Relaxed structures from a DFT study of gaseous GeCl4(NMe3); name: tetrachloro(trimethylamine)germanium

They can include metastable forms and fragments. An ion may have rearranged or come apart. Learned potentials proposed many of the starting structures.

The neutral form of GeCl4(NMe3) (3 C, 4 Cl, 1 Ge, 9 H and 1 N atoms, singlet), relaxed in ωB97X-D3(BJ):
18
pbc="F F F"
Ge 0.477 1.79 -0.733
Cl -1.065 1.416 -2.188
Cl 2.436 0.95 -1.031
Cl 1.008 3.753 -1.54
Cl -0.065 2.54 1.211
C -1.494 -0.315 0.551
N -0.079 -0.294 0.121
C 0.771 -0.617 1.287
C 0.115 -1.34 -0.907
H -2.143 -0.096 -0.304
H -1.746 -1.312 0.952
H -1.655 0.438 1.33
H 0.496 -1.609 1.684
H 1.824 -0.629 0.985
H 0.629 0.137 2.069
H 1.163 -1.354 -1.226
H -0.523 -1.132 -1.772
H -0.15 -2.326 -0.488

The cation of GeCl4(NMe3) (3 C, 4 Cl, 1 Ge, 9 H and 1 N atoms, charge +1, doublet), relaxed in ωB97X-D3(BJ):
18
pbc="F F F"
Ge 0.72 2.667 -1.079
Cl -0.718 1.686 -2.287
Cl 2.414 1.399 -0.962
Cl 1.214 4.536 -1.848
Cl -0.097 2.813 0.871
C -1.605 -0.533 0.695
N -0.269 -0.997 0.404
C 0.768 -0.884 1.402
C 0.022 -1.604 -0.874
H -1.891 0.213 -0.066
H -2.3 -1.387 0.615
H -1.648 -0.092 1.697
H 0.454 -1.442 2.302
H 1.716 -1.275 1.016
H 0.874 0.179 1.679
H 0.839 -1.039 -1.353
H -0.869 -1.602 -1.511
H 0.375 -2.636 -0.702

The anion of GeCl4(NMe3) (3 C, 4 Cl, 1 Ge, 9 H and 1 N atoms, charge -1, doublet), relaxed in ωB97X-D3(BJ):
18
pbc="F F F"
Ge -2.016 0.785 -0.635
Cl -1.417 -0.086 -2.764
Cl -4.028 1.552 -1.266
Cl -0.916 2.718 -0.612
Cl -2.571 0.495 1.66
C 0.136 -1.623 0.256
N 0.442 -0.206 0.146
C 1.442 0.052 -0.878
C 0.849 0.36 1.423
H -0.664 -1.765 0.999
H -0.222 -1.994 -0.716
H 1.024 -2.219 0.565
H 1.1 -0.352 -1.839
H 2.423 -0.402 -0.613
H 1.572 1.139 -0.994
H 0.065 0.185 2.172
H 0.977 1.447 1.315
H 1.806 -0.083 1.779

The neutral form of GeCl3(NMe3) (3 C, 3 Cl, 1 Ge, 9 H and 1 N atoms, doublet), relaxed in ωB97X-D3(BJ):
17
pbc="F F F"
Ge 0.196 1.161 -1.739
Cl 0.241 1.6 -3.901
Cl -1.267 2.577 -0.972
Cl 2.119 1.902 -1.042
C -1.395 -0.823 0.131
N -0.047 -0.257 0.225
C 0.126 0.519 1.456
C 0.985 -1.289 0.09
H -2.135 -0.013 0.173
H -1.506 -1.353 -0.827
H -1.584 -1.533 0.957
H 0.015 -0.131 2.343
H -0.626 1.317 1.493
H 1.124 0.976 1.462
H 1.977 -0.817 0.104
H 0.857 -1.814 -0.868
H 0.919 -2.023 0.914

The cation of GeCl3(NMe3) (3 C, 3 Cl, 1 Ge, 9 H and 1 N atoms, charge +1, singlet), relaxed in ωB97X-D3(BJ):
17
pbc="F F F"
Ge 0.231 1.27 -1.27
Cl 0.003 0.282 -3.095
Cl -1.258 2.69 -0.916
Cl 2.16 2.011 -0.974
C -1.389 -0.694 -0.037
N -0.019 -0.106 0.106
C 0.128 0.522 1.458
C 1.016 -1.172 -0.077
H -2.139 0.096 0.092
H -1.488 -1.149 -1.03
H -1.521 -1.461 0.738
H -0.012 -0.256 2.221
H -0.632 1.303 1.581
H 1.132 0.956 1.55
H 2.015 -0.732 0.027
H 0.904 -1.621 -1.071
H 0.866 -1.939 0.696

The anion of GeCl3(NMe3) (3 C, 3 Cl, 1 Ge, 9 H and 1 N atoms, charge -1, singlet), relaxed in ωB97X-D3(BJ):
17
pbc="F F F"
Ge 2.486 0.33 0.034
Cl 2.276 -1.697 -1.039
Cl 1.833 1.67 -1.721
Cl 4.762 0.55 -0.364
C -1.049 -0.356 -1.114
N -0.45 -0.026 0.163
C -0.888 1.255 0.671
C -0.585 -1.088 1.134
H -0.825 0.442 -1.837
H -0.602 -1.285 -1.495
H -2.155 -0.484 -1.042
H -1.977 1.273 0.913
H -0.676 2.035 -0.076
H -0.324 1.502 1.585
H -0.024 -0.828 2.046
H -0.153 -2.014 0.725
H -1.648 -1.279 1.418
